Relaxed structures from a DFT study of interstitial H in amorphous InGaZnO4 of low density (5.53 g/cm³)

They can include metastable forms and reference structures, such as a clean host or a free molecule. Learned potentials proposed many of the starting structures, and made any amorphous part.

A periodic cell (Ga24HIn24O96Zn24, charge +1), relaxed in HSE06:
169
Lattice="13.2654 0 0 0 13.2654 0 0 0 13.2654" pbc="T T T"
O 2.988 5.65 0.013
In 7.644 1.735 0.133
O 11.399 3.037 0.232
Ga 2.824 1.715 0.276
Zn 13.157 2.236 0.73
Zn 10.423 9.531 0.661
O 6.738 8.705 0.806
O 5.552 4.247 0.884
O 3.663 8.647 1.03
O 8.74 10.745 1.021
O 6.282 0.442 1.079
O 8.008 5.752 1.2
O 4.177 11.959 1.247
O 1.954 0.411 1.315
Zn 10.024 5.99 1.275
In 10.045 12.405 1.309
In 5.127 10.021 1.381
Ga 2.326 11.839 1.384
Zn 3.73 4.683 1.56
O 3.188 2.847 1.66
O 8.179 2.808 1.843
Ga 7.118 4.301 1.828
Ga 7.591 7.444 1.788
O 9.437 7.838 1.772
O 12.12 12.55 1.758
Zn 10.241 3.055 1.883
O 11.246 9.825 2.373
Ga 5.412 13.007 2.525
O 10.704 4.78 2.615
O 10.221 1.281 2.651
O 0.172 2.141 2.667
Zn 3.36 7.819 2.702
O 1.433 11.033 2.748
O 4.006 5.998 2.918
Zn 8.057 10.73 2.861
Zn 12.712 10.907 2.998
O 6.134 11.189 2.98
In 2.32 1.625 3.071
Ga 10.198 8.636 3.259
O 9.184 12.257 3.325
In 12.086 0.706 3.361
O 6.635 7.36 3.37
O 3.889 9.845 3.529
O 3.934 0.35 3.572
O 6.7 4.547 3.662
In 8.476 0.946 3.845
Ga 5.509 6.002 3.923
O 6.462 0.522 4.015
O 11.233 7.398 4.141
O 2.107 8.004 4.124
O 8.736 9.372 4.068
Ga 11.02 5.559 4.205
Ga 1.988 9.903 4.157
Zn 0.03 3.201 4.479
Ga 5.207 10.587 4.541
O 12.209 12.301 4.542
O 0.045 9.764 4.605
O 1.921 2.815 4.651
Ga 8.014 4.294 4.939
Zn 7.383 8.31 4.899
Zn 10.253 11.813 4.927
O 8.952 2.707 5.002
Ga 4.95 0.427 5.134
O 11.957 1.918 5.13
O 12.472 4.856 5.128
O 9.351 5.596 5.063
O 4.802 6.23 5.593
In 2.852 6.973 5.697
In 12.101 8.485 5.694
O 5.925 9.375 5.681
O 2.076 10.916 5.759
O 4.875 11.95 5.781
O 9.431 0.189 5.853
Ga 10.386 1.832 5.96
O 10.889 10.351 5.966
In 13.23 11.321 6.075
O 4.514 1.84 6.193
In 2.956 3.318 6.336
O 2.017 5.187 6.399
O 0.283 7.266 6.535
O 7.176 4.482 6.557
Ga 0.188 5.465 6.579
O 7.598 7.339 6.609
Ga 9.227 6.525 6.703
O 10.568 7.731 7.072
In 3.593 10.796 7.135
Zn 5.824 5.739 7.177
O 2.973 8.42 7.207
O 1.492 2.368 7.475
Zn 8.538 0.391 7.601
O 7.183 1.841 7.614
In 6.388 8.81 7.639
O 12.926 9.828 7.614
Ga 5.454 2.408 7.7
In 10.06 9.637 7.685
O 10.053 2.099 7.762
In 8.47 3.49 7.843
O 4.53 4.071 7.763
O 9.71 5.16 7.83
Zn 1.057 8.556 7.76
O 13.021 12.438 7.897
O 8.081 9.942 7.994
O 12.949 4.796 8.242
O 2.779 12.319 8.268
In 1.215 0.523 8.358
O 5.521 7.095 8.642
O 4.809 9.891 8.613
Ga 0.692 3.374 8.846
Ga 12.634 10.986 9.048
O 4.916 1.598 9.23
In 3.506 7.878 9.203
O 7.952 12.836 9.23
In 11.086 5.454 9.312
O 10.832 10.623 9.328
Zn 3.745 4.642 9.447
O 13.043 1.887 9.499
Zn 11.073 2.115 9.483
O 1.488 8.569 9.612
Zn 7.947 10.858 9.613
Zn 6.267 0.388 9.73
O 7.612 3.852 9.701
O 2.164 3.425 9.943
H 7.263 3.055 10.116
Ga 3.188 12.363 10.057
O 2.705 6.146 10.152
O 2.114 0.561 10.319
O 11.748 7.206 10.26
O 10.989 3.798 10.501
O 4.992 12.332 10.519
Zn 3.664 2.041 10.602
O 9.257 6.162 10.59
Zn 6.218 7.416 10.562
O 10.186 0.899 10.663
In 0.554 7.073 10.709
O 6.972 9.259 10.655
In 5.051 10.198 10.804
O 13.262 11.012 10.768
O 2.983 10.729 10.86
O 4.415 8.204 11.124
Ga 8.734 13.201 11.143
Zn 0.655 1.502 11.233
Ga 8.104 4.925 11.181
Zn 10.535 10.539 11.21
O 4.314 3.893 11.288
O 8.69 11.358 11.329
O 0.241 5.216 11.517
Ga 1.411 10.077 11.518
O 7.052 0.655 11.625
O 6.542 5.868 11.567
Ga 10.402 7.215 11.599
In 2.148 4.5 11.802
O 9.793 8.852 12.148
Zn 11.797 4.502 12.204
O 1.299 8.37 12.228
O 4.002 1.123 12.332
O 7.461 3.552 12.302
Ga 5.709 4.397 12.344
Zn 10.862 1.539 12.35
O 12.713 0.814 12.554
In 7.769 9.868 12.611
O 1.439 2.657 12.692
In 3.177 7.566 12.665
O 5.822 10.825 12.721
In 5.362 12.866 12.651
O 10.959 6.11 12.918
O 11.118 11.174 12.911
In 12.891 12.117 13.047
O 9.323 0.496 13.135
O 1.431 11.201 13.127

A periodic cell (Ga24HIn24O96Zn24, charge +1), relaxed in r2SCAN:
169
Lattice="13.2654 0 0 0 13.2654 0 0 0 13.2654" pbc="T T T"
O 2.942 5.65 0.072
In 7.656 1.752 0.153
O 11.373 3.069 0.18
Ga 2.826 1.712 0.297
Zn 10.439 9.537 0.648
Zn 13.133 2.273 0.733
O 5.57 4.123 0.828
O 6.739 8.704 0.85
O 3.654 8.641 1.037
O 8.763 10.734 1.031
O 6.316 0.424 1.096
Zn 9.854 5.883 1.162
O 1.931 0.406 1.317
O 4.188 11.978 1.256
In 10.061 12.415 1.314
O 7.895 5.704 1.357
In 5.121 10.019 1.424
Ga 2.337 11.839 1.389
Zn 3.784 4.647 1.528
O 3.196 2.833 1.691
O 9.447 7.766 1.705
Ga 7.563 7.438 1.849
O 12.151 12.517 1.775
Zn 10.251 3.054 1.87
Ga 7.04 4.215 1.918
O 8.156 2.741 1.971
O 11.258 9.786 2.356
O 10.743 4.808 2.499
Ga 5.411 13.015 2.541
O 10.261 1.273 2.586
O 0.154 2.176 2.661
Zn 3.36 7.774 2.683
O 1.433 11.038 2.751
O 4.01 5.96 2.903
Zn 8.061 10.741 2.862
Zn 12.706 10.892 3
O 6.151 11.204 3.006
In 2.299 1.608 3.091
Ga 10.188 8.586 3.208
O 9.181 12.274 3.329
In 12.105 0.696 3.367
O 6.579 7.368 3.417
O 3.906 9.866 3.528
O 3.917 0.332 3.597
O 6.604 4.477 3.741
In 8.458 1.004 3.761
O 6.449 0.545 4.02
Ga 5.478 5.986 3.963
O 8.71 9.317 4.001
Ga 10.98 5.545 4.14
O 11.228 7.38 4.126
O 2.118 8.006 4.101
Ga 2.007 9.907 4.146
Zn 0.008 3.208 4.487
O 0.053 9.764 4.597
Ga 5.219 10.6 4.567
O 12.189 12.288 4.558
O 1.879 2.773 4.693
O 9.274 5.633 4.939
Zn 7.366 8.317 4.917
O 8.955 2.714 4.985
Ga 7.976 4.275 4.978
Zn 10.229 11.825 4.951
O 11.94 1.92 5.132
O 12.43 4.86 5.106
Ga 4.95 0.44 5.154
O 4.771 6.211 5.635
In 2.822 6.987 5.711
In 12.094 8.481 5.674
O 5.907 9.371 5.716
O 2.09 10.916 5.756
O 4.892 11.963 5.814
O 9.41 0.183 5.858
O 10.845 10.312 5.941
Ga 10.363 1.827 5.966
In 13.248 11.325 6.08
O 4.535 1.875 6.201
In 2.96 3.329 6.348
O 1.994 5.18 6.386
O 0.311 7.276 6.512
O 7.171 4.474 6.617
Ga 0.166 5.467 6.554
Ga 9.228 6.498 6.635
O 7.611 7.337 6.609
O 10.599 7.664 7.106
Zn 5.8 5.715 7.215
O 2.965 8.435 7.228
In 3.605 10.78 7.152
O 1.504 2.394 7.525
Zn 8.555 0.394 7.619
O 9.829 5.048 7.589
O 12.903 9.821 7.617
O 7.171 1.847 7.735
Ga 5.439 2.424 7.744
In 6.409 8.785 7.676
In 10.069 9.599 7.698
O 10.032 2.051 7.777
O 4.516 4.092 7.819
Zn 1.049 8.563 7.773
In 8.475 3.498 7.94
O 13.013 12.448 7.91
O 8.089 9.958 7.994
O 12.978 4.85 8.259
O 2.773 12.307 8.287
In 1.218 0.532 8.389
O 4.819 9.862 8.643
O 5.524 7.056 8.678
Ga 0.705 3.41 8.88
In 11.049 5.573 9.149
Ga 12.639 10.99 9.06
O 4.829 1.546 9.216
In 3.523 7.898 9.234
O 7.955 12.837 9.243
O 10.833 10.621 9.34
O 13.025 1.945 9.549
Zn 11.055 2.164 9.478
Zn 3.774 4.688 9.519
O 1.486 8.598 9.625
Zn 7.962 10.859 9.624
Zn 6.271 0.428 9.714
O 7.811 3.911 9.853
O 2.171 3.465 10.01
O 9.148 6.396 10.146
Ga 3.212 12.381 10.074
O 2.663 6.172 10.247
H 7.569 3.106 10.334
O 11.754 7.222 10.298
O 2.111 0.569 10.352
O 10.845 3.907 10.372
O 5.021 12.336 10.527
Zn 3.702 2.101 10.645
Zn 6.33 7.357 10.568
O 10.188 0.924 10.655
In 0.557 7.075 10.732
O 7.016 9.245 10.655
In 5.085 10.188 10.82
O 0.011 11.03 10.78
O 3.01 10.72 10.856
O 4.49 8.165 11.139
Ga 8.723 13.223 11.135
Zn 10.536 10.587 11.213
Zn 0.657 1.503 11.259
O 4.443 3.959 11.275
Ga 8.473 5.038 11.313
O 8.687 11.374 11.348
Ga 10.214 7.272 11.375
Ga 1.433 10.071 11.509
O 7.044 0.7 11.615
O 0.139 5.252 11.649
O 6.804 5.919 11.678
In 2.092 4.519 11.862
Zn 11.67 4.466 12.076
O 9.804 8.862 12.146
O 1.311 8.372 12.247
O 4.011 1.149 12.342
Ga 5.911 4.408 12.3
Zn 10.854 1.522 12.353
O 7.653 3.576 12.371
O 10.073 5.727 12.499
O 12.702 0.829 12.579
In 7.768 9.861 12.632
O 1.429 2.66 12.723
In 3.207 7.547 12.654
O 5.829 10.818 12.746
In 5.377 12.873 12.654
O 11.129 11.181 12.912
In 12.923 12.118 13.049
O 9.323 0.49 13.126
O 1.467 11.197 13.12

A periodic cell (Ga24HIn24O96Zn24, charge +1), relaxed in HSE06:
169
Lattice="13.2654 0 0 0 13.2654 0 0 0 13.2654" pbc="T T T"
O 2.953 5.659 0.047
In 7.651 1.748 0.157
O 11.38 3.065 0.195
Ga 2.822 1.712 0.298
Zn 10.445 9.547 0.635
Zn 13.138 2.278 0.735
O 5.564 4.144 0.83
O 6.753 8.739 0.863
O 3.677 8.628 1.032
O 8.771 10.743 1.021
O 6.294 0.437 1.086
Zn 9.845 5.894 1.166
O 1.944 0.408 1.331
O 7.881 5.726 1.337
O 4.18 11.969 1.26
In 10.05 12.417 1.319
In 5.115 10.024 1.418
Ga 2.333 11.842 1.395
Zn 3.776 4.658 1.521
O 3.18 2.84 1.684
O 9.445 7.77 1.704
Ga 7.564 7.454 1.845
O 12.123 12.523 1.784
O 8.157 2.762 1.939
Zn 10.242 3.055 1.879
Ga 7.043 4.23 1.902
O 11.279 9.766 2.341
O 10.733 4.819 2.504
Ga 5.416 13.017 2.537
O 10.248 1.282 2.627
O 0.152 2.147 2.668
Zn 3.357 7.767 2.679
O 1.436 11.027 2.75
O 4.015 5.958 2.908
Zn 8.061 10.741 2.854
Zn 12.707 10.883 3.009
O 6.145 11.209 2.997
In 2.308 1.619 3.086
Ga 10.198 8.586 3.197
O 9.186 12.271 3.329
In 12.091 0.692 3.379
O 6.585 7.366 3.411
O 3.908 9.867 3.524
O 3.933 0.355 3.585
O 6.628 4.493 3.731
In 8.468 0.983 3.801
O 6.46 0.543 4.018
Ga 5.487 5.987 3.954
O 8.717 9.312 3.979
Ga 10.992 5.556 4.138
O 11.227 7.389 4.133
O 2.134 8.005 4.112
Ga 2.013 9.9 4.148
Zn 0.007 3.192 4.479
O 0.058 9.761 4.61
Ga 5.215 10.607 4.557
O 12.205 12.287 4.564
O 1.882 2.753 4.695
Zn 7.372 8.324 4.908
O 8.944 2.712 4.992
Ga 7.986 4.283 4.977
O 9.298 5.622 4.96
Zn 10.242 11.832 4.961
Ga 4.954 0.448 5.143
O 11.932 1.913 5.138
O 12.44 4.855 5.089
O 4.779 6.217 5.622
In 2.837 6.976 5.707
In 12.085 8.489 5.683
O 5.924 9.395 5.706
O 2.104 10.9 5.761
O 4.882 11.972 5.797
O 9.405 0.194 5.857
O 10.836 10.309 5.949
Ga 10.357 1.838 5.968
In 0.004 11.32 6.076
O 4.533 1.874 6.196
In 2.951 3.318 6.343
O 1.997 5.174 6.352
Ga 0.171 5.461 6.538
O 0.28 7.264 6.508
O 7.192 4.501 6.617
Ga 9.228 6.506 6.643
O 7.619 7.357 6.604
O 10.581 7.69 7.096
Zn 5.792 5.717 7.208
O 2.969 8.395 7.231
In 3.613 10.804 7.152
O 1.524 2.377 7.532
Zn 8.539 0.425 7.624
O 9.822 5.069 7.619
O 12.927 9.824 7.596
O 7.164 1.88 7.729
Ga 5.424 2.416 7.745
In 6.394 8.792 7.656
In 10.042 9.605 7.688
O 10.018 2.068 7.772
O 4.506 4.082 7.814
Zn 1.049 8.538 7.76
In 8.47 3.518 7.94
O 13.04 12.433 7.899
O 8.074 9.942 8.012
O 12.981 4.826 8.232
O 2.785 12.316 8.285
In 1.222 0.523 8.389
O 4.811 9.873 8.628
O 5.523 7.076 8.668
Ga 0.695 3.39 8.866
Ga 12.641 10.974 9.041
O 4.831 1.544 9.221
In 11.06 5.548 9.164
In 3.508 7.882 9.23
O 7.947 12.845 9.245
O 10.84 10.599 9.321
O 13.035 1.911 9.525
Zn 11.06 2.144 9.473
Zn 3.752 4.667 9.522
O 1.479 8.559 9.612
Zn 7.941 10.867 9.625
Zn 6.262 0.423 9.737
O 7.91 3.878 9.885
O 2.139 3.465 10.019
Ga 3.211 12.378 10.071
O 2.664 6.162 10.241
O 9.151 6.385 10.163
O 2.111 0.559 10.343
O 11.758 7.188 10.308
H 7.655 3.089 10.374
O 10.961 3.89 10.368
O 5.013 12.326 10.536
Zn 6.31 7.37 10.562
O 10.172 0.936 10.67
Zn 3.693 2.09 10.65
O 6.992 9.263 10.679
In 0.555 7.085 10.75
In 5.064 10.184 10.821
O 0.002 11.008 10.761
O 2.998 10.726 10.858
O 4.464 8.171 11.129
Ga 8.721 13.22 11.134
Zn 10.543 10.577 11.202
Zn 0.659 1.498 11.252
O 4.423 3.938 11.278
Ga 8.446 5.059 11.338
O 8.696 11.374 11.34
Ga 10.217 7.263 11.376
Ga 1.421 10.094 11.523
O 7.048 0.682 11.63
O 0.157 5.299 11.716
O 6.767 5.905 11.653
In 2.083 4.525 11.861
Zn 11.684 4.475 12.097
O 9.809 8.856 12.137
O 1.321 8.39 12.242
O 3.997 1.128 12.349
Ga 5.886 4.397 12.298
Zn 10.857 1.514 12.369
O 7.618 3.567 12.37
O 10.06 5.717 12.499
O 12.709 0.823 12.579
In 7.763 9.884 12.632
O 1.433 2.66 12.718
In 3.199 7.557 12.653
O 5.817 10.824 12.743
In 5.371 12.871 12.658
O 11.132 11.191 12.903
O 9.319 0.496 13.149
O 1.444 11.217 13.128
In 12.905 12.128 13.078

A periodic cell (Ga24HIn24O96Zn24, charge +1), relaxed in r2SCAN:
169
Lattice="13.2654 0 0 0 13.2654 0 0 0 13.2654" pbc="T T T"
In 7.646 1.714 0.062
Ga 2.805 1.576 0.246
O 11.425 2.978 0.191
O 2.97 5.616 0.177
Zn 13.171 2.138 0.678
O 6.783 8.597 0.722
Zn 10.437 9.469 0.708
O 5.633 4.098 0.864
O 6.236 0.383 1.021
O 8.728 10.676 1.015
O 3.697 8.573 1.057
In 5.221 9.939 1.2
O 1.949 0.3 1.335
O 8.065 5.677 1.265
Zn 10.062 5.936 1.269
Ga 2.322 11.748 1.315
O 4.176 11.823 1.261
In 10.057 12.385 1.263
O 3.269 2.659 1.637
Zn 3.829 4.465 1.552
O 12.185 12.511 1.68
Ga 7.615 7.375 1.789
O 9.463 7.795 1.814
O 8.203 2.694 1.865
Zn 10.317 3.032 1.853
Ga 7.164 4.219 1.854
Zn 3.35 7.365 2.434
O 11.302 9.773 2.421
O 10.28 1.218 2.522
Ga 5.34 12.975 2.484
O 0.204 2.105 2.631
O 10.796 4.747 2.608
O 1.468 10.864 2.679
Zn 7.972 10.695 2.814
Zn 12.726 10.95 2.937
O 4.045 5.718 2.996
O 5.959 11.014 3.035
In 2.309 1.549 3.11
O 9.051 12.259 3.228
In 12.116 0.682 3.324
O 6.588 7.359 3.342
Ga 10.204 8.614 3.305
O 3.922 0.252 3.653
In 8.46 1.024 3.651
O 6.753 4.499 3.675
O 6.461 0.511 3.883
Ga 5.568 5.931 3.981
O 2.439 8.039 3.964
O 8.734 9.405 4.079
Ga 1.956 9.811 4.106
Ga 11.094 5.559 4.199
O 11.327 7.425 4.168
O 11.98 12.198 4.38
Zn 0.062 3.156 4.543
O 1.971 2.926 4.571
Ga 5.265 10.771 4.757
Zn 10.06 11.753 4.841
O 9.025 2.694 4.869
Ga 8.094 4.274 4.945
Zn 7.364 8.308 4.875
O 0.299 9.933 4.901
O 9.391 5.633 4.984
O 3.381 10.565 5.008
Ga 5.07 0.521 5.147
O 11.964 1.873 5.114
O 12.532 4.859 5.153
H 2.065 12.62 5.608
O 4.906 6.261 5.653
In 2.962 7.041 5.703
In 12.17 8.554 5.727
O 5.901 9.353 5.697
O 9.408 0.156 5.8
Ga 10.359 1.804 5.924
O 1.228 13.027 5.87
O 10.891 10.384 5.965
O 5.217 12.151 6.01
O 4.619 1.991 6.115
In 12.892 11.582 6.148
In 3.016 3.39 6.286
O 2.098 5.272 6.383
O 7.238 4.453 6.53
O 0.414 7.335 6.462
Ga 0.263 5.519 6.58
O 7.7 7.352 6.571
Ga 9.306 6.487 6.669
O 10.655 7.708 7.069
In 3.762 10.663 7.103
O 2.968 8.516 7.208
Zn 5.888 5.619 7.286
O 1.542 2.463 7.423
Zn 8.537 0.37 7.547
O 7.181 1.798 7.62
O 12.955 9.925 7.637
O 10.025 2.07 7.728
Ga 5.491 2.468 7.727
O 9.842 5.083 7.707
In 6.481 8.718 7.659
In 10.079 9.59 7.702
O 4.539 4.112 7.814
Zn 1.049 8.621 7.794
O 8.103 9.976 7.926
In 1.235 0.474 8.005
In 8.444 3.491 7.99
O 12.771 12.552 8.058
O 2.685 12.044 8.151
O 13.067 4.894 8.275
O 4.906 9.793 8.62
O 5.532 7.042 8.656
Ga 0.755 3.389 8.837
O 4.822 1.52 9.128
Ga 12.597 11.034 9.112
In 3.55 7.861 9.222
O 7.976 12.827 9.2
In 11.111 5.439 9.272
O 13.059 1.923 9.413
Zn 11.113 2.074 9.403
O 7.256 4.193 9.443
O 10.813 10.559 9.366
Zn 6.294 0.451 9.63
Zn 3.843 4.63 9.555
O 1.518 8.51 9.625
Zn 7.984 10.863 9.564
Ga 3.177 12.306 9.921
O 2.214 3.441 9.965
O 2.09 0.51 10.061
O 11.777 7.185 10.272
O 2.817 6.159 10.354
O 5.006 12.31 10.386
Zn 3.609 1.987 10.518
O 10.973 3.76 10.453
O 9.27 6.145 10.507
O 10.227 0.857 10.598
Zn 6.272 7.36 10.574
O 7.046 9.201 10.588
In 0.57 6.999 10.74
In 5.121 10.199 10.732
O 3.016 10.694 10.813
O 13.257 10.947 10.822
Ga 8.025 4.866 10.926
Zn 0.672 1.408 11.09
O 4.499 8.221 11.141
Ga 8.749 13.186 11.074
Zn 10.531 10.465 11.231
O 8.707 11.332 11.299
O 4.326 3.821 11.372
Ga 1.463 9.997 11.477
O 7.045 0.622 11.56
O 0.27 5.139 11.558
Ga 10.391 7.139 11.583
O 6.581 5.88 11.665
In 2.183 4.424 11.895
O 3.884 0.964 12.216
O 7.554 3.519 12.227
Zn 11.791 4.438 12.154
O 1.357 8.309 12.242
O 9.813 8.783 12.18
Zn 10.876 1.521 12.274
Ga 5.815 4.315 12.313
O 12.735 0.762 12.451
In 7.841 9.79 12.541
In 5.388 12.852 12.525
In 3.242 7.454 12.584
O 1.446 2.545 12.659
O 5.894 10.811 12.651
O 10.979 6.051 12.908
O 11.104 11.095 12.932
In 12.899 12.05 12.928
O 9.327 0.46 13.064
O 1.449 11.119 13.083

A periodic cell (Ga24HIn24O96Zn24, charge +1), relaxed in HSE06:
169
Lattice="13.2654 0 0 0 13.2654 0 0 0 13.2654" pbc="T T T"
In 7.64 1.704 0.074
Ga 2.807 1.58 0.241
O 11.433 2.98 0.201
O 2.962 5.621 0.159
Zn 13.178 2.145 0.676
O 6.795 8.63 0.736
Zn 10.437 9.475 0.697
O 5.63 4.129 0.867
O 6.216 0.384 1.014
O 3.718 8.55 1.037
O 8.733 10.689 1.006
In 5.21 9.938 1.192
O 1.964 0.31 1.344
O 8.061 5.696 1.257
Zn 10.063 5.954 1.272
Ga 2.318 11.759 1.337
O 4.167 11.805 1.278
In 10.046 12.389 1.264
Zn 3.823 4.481 1.545
O 3.259 2.671 1.624
O 12.157 12.518 1.685
Ga 7.167 4.233 1.841
Ga 7.618 7.39 1.786
O 9.461 7.806 1.817
O 8.195 2.707 1.85
Zn 10.31 3.039 1.857
Zn 3.31 7.37 2.427
O 11.323 9.757 2.404
O 10.267 1.232 2.548
Ga 5.342 12.969 2.482
O 0.202 2.081 2.634
O 10.791 4.762 2.611
O 1.47 10.864 2.693
Zn 7.976 10.704 2.811
Zn 12.72 10.953 2.945
O 4.048 5.738 2.985
O 5.953 11.013 3.033
In 2.32 1.566 3.097
O 9.059 12.267 3.225
In 12.097 0.683 3.329
O 6.601 7.368 3.34
Ga 10.216 8.622 3.296
O 3.931 0.273 3.638
In 8.464 1.018 3.678
O 6.766 4.524 3.665
O 6.468 0.511 3.877
Ga 5.571 5.947 3.962
O 2.429 8.041 3.973
O 8.752 9.417 4.067
Ga 1.947 9.811 4.12
Ga 11.106 5.572 4.195
O 11.327 7.438 4.175
O 11.992 12.206 4.39
Zn 0.056 3.153 4.517
O 1.968 2.906 4.572
Ga 5.259 10.778 4.755
Zn 10.071 11.767 4.849
O 9.01 2.702 4.872
Ga 8.1 4.293 4.936
Zn 7.377 8.328 4.869
O 0.289 9.928 4.906
O 9.416 5.628 5
O 3.381 10.543 5.025
Ga 5.071 0.53 5.134
O 11.949 1.88 5.105
O 12.544 4.862 5.133
O 4.901 6.275 5.628
H 2.061 12.611 5.627
In 2.963 7.033 5.696
In 12.168 8.553 5.738
O 5.919 9.378 5.697
O 9.402 0.173 5.792
Ga 10.352 1.819 5.92
O 1.226 13.002 5.899
O 10.9 10.395 5.984
O 5.2 12.16 5.992
O 4.608 1.989 6.109
In 12.892 11.57 6.156
In 3.004 3.372 6.282
O 2.102 5.261 6.354
O 7.266 4.51 6.525
O 0.401 7.319 6.451
Ga 0.27 5.506 6.567
O 7.721 7.388 6.566
Ga 9.308 6.497 6.673
O 10.648 7.732 7.06
In 3.766 10.651 7.107
O 2.985 8.489 7.209
Zn 5.86 5.623 7.259
O 1.566 2.433 7.433
Zn 8.514 0.402 7.54
O 7.179 1.833 7.546
In 6.479 8.725 7.646
O 12.987 9.918 7.632
O 10.02 2.093 7.719
Ga 5.486 2.459 7.718
O 9.834 5.111 7.737
In 10.069 9.597 7.698
O 4.539 4.103 7.804
Zn 1.057 8.589 7.784
O 8.104 9.962 7.949
In 1.237 0.453 8.012
In 8.442 3.51 7.965
O 12.787 12.527 8.065
O 13.067 4.862 8.248
O 2.699 12.028 8.152
O 5.542 7.056 8.643
O 4.914 9.799 8.615
Ga 0.756 3.367 8.824
O 4.838 1.525 9.132
Ga 12.612 11.007 9.112
In 3.551 7.828 9.22
O 7.966 12.845 9.198
In 11.118 5.421 9.283
O 13.065 1.902 9.396
Zn 11.114 2.07 9.402
O 10.834 10.526 9.36
O 7.287 4.107 9.468
Zn 3.85 4.602 9.561
O 1.524 8.43 9.602
Zn 7.965 10.879 9.565
Zn 6.282 0.441 9.657
Ga 3.175 12.29 9.92
O 2.202 3.435 9.965
O 2.093 0.493 10.054
O 11.768 7.16 10.28
O 2.863 6.138 10.369
O 4.997 12.295 10.395
Zn 3.605 1.969 10.519
O 11.043 3.757 10.459
O 9.272 6.101 10.539
O 10.21 0.877 10.611
Zn 6.267 7.367 10.573
O 7.03 9.217 10.612
In 5.106 10.19 10.733
In 0.551 7.016 10.764
O 3.005 10.69 10.824
O 13.262 10.93 10.825
Ga 8.011 4.838 10.934
Zn 0.673 1.403 11.082
O 4.488 8.222 11.129
Ga 8.746 13.192 11.075
Zn 10.524 10.455 11.226
O 8.71 11.341 11.291
O 4.316 3.79 11.386
Ga 1.462 10.028 11.529
O 7.045 0.608 11.579
O 0.293 5.174 11.59
O 6.556 5.853 11.63
Ga 10.378 7.13 11.586
In 2.187 4.426 11.883
O 3.875 0.938 12.222
Zn 11.807 4.457 12.174
O 1.37 8.323 12.237
O 9.8 8.779 12.171
Zn 10.878 1.52 12.287
O 7.534 3.507 12.251
Ga 5.802 4.303 12.316
O 12.739 0.755 12.449
In 7.836 9.812 12.543
In 5.385 12.848 12.527
In 3.241 7.446 12.565
O 5.876 10.814 12.65
O 1.453 2.545 12.651
O 10.991 6.072 12.917
O 11.102 11.101 12.924
In 12.878 12.06 12.946
O 9.323 0.467 13.081
O 1.424 11.141 13.112
